Relaxed structures: I41/a CaMoO4(001) on P42/nmc ZrO2(001)

1 cell of CaMoO4(001) on 2 of ZrO2(001), with [010] along [110]; the film is strained by −2.4% and −2.4% in the plane and +1.9% along its normal. The learned potential PET-MAD placed the film on the substrate, for up to three pairs of terminations. DFT then relaxed up to 6 Å on each side of the interface, with the rest of the substrate held and the rest of the film rigid, and the same atoms of each slab alone.

The strained slab of I41/a CaMoO4(001) alone (7 Ca, 7 Mo and 28 O atoms), relaxed in r2SCAN+rVV10:
42
Lattice="3.5958 3.5958 0 -3.5958 3.5958 0 0 0 33.6" pbc="T T F"
O -2.176 3.379 7.21
O 2.165 3.806 7.212
Ca -0.005 3.592 8.224
Mo 3.591 3.592 8.203
O 0.281 1.511 9.125
O -0.289 5.672 9.125
O -1.515 3.258 10.071
O 1.509 3.925 10.07
Ca -1.802 5.389 11.03
Mo 1.794 5.389 11.033
O -0.357 1.485 12.01
O 0.349 5.698 12.008
O 1.445 3.289 12.942
O -1.452 3.892 12.944
Mo -0.003 3.588 13.923
Ca -0.004 7.185 13.92
O -0.3 2.138 14.904
O 0.301 5.038 14.899
O 2.098 3.241 15.822
O -2.096 3.936 15.818
Mo -1.802 5.387 16.798
Ca 1.794 5.387 16.802
O 0.345 2.092 17.778
O -0.354 5.084 17.78
O -2.151 3.289 18.701
O 2.144 3.892 18.703
Ca -0.004 3.589 19.68
Mo -0.003 7.184 19.682
O 0.301 1.443 20.659
O -0.3 5.734 20.663
O -1.487 3.24 21.601
O 1.487 3.937 21.597
Ca -1.803 5.386 22.584
Mo 1.794 5.386 22.567
O -0.342 1.494 23.53
O 0.333 5.676 23.531
O 1.504 3.296 24.51
O -1.511 3.876 24.507
Mo -0.005 3.585 25.436
Ca -0.004 7.181 25.385
O -0.221 2.148 26.414
O 0.211 5.022 26.414
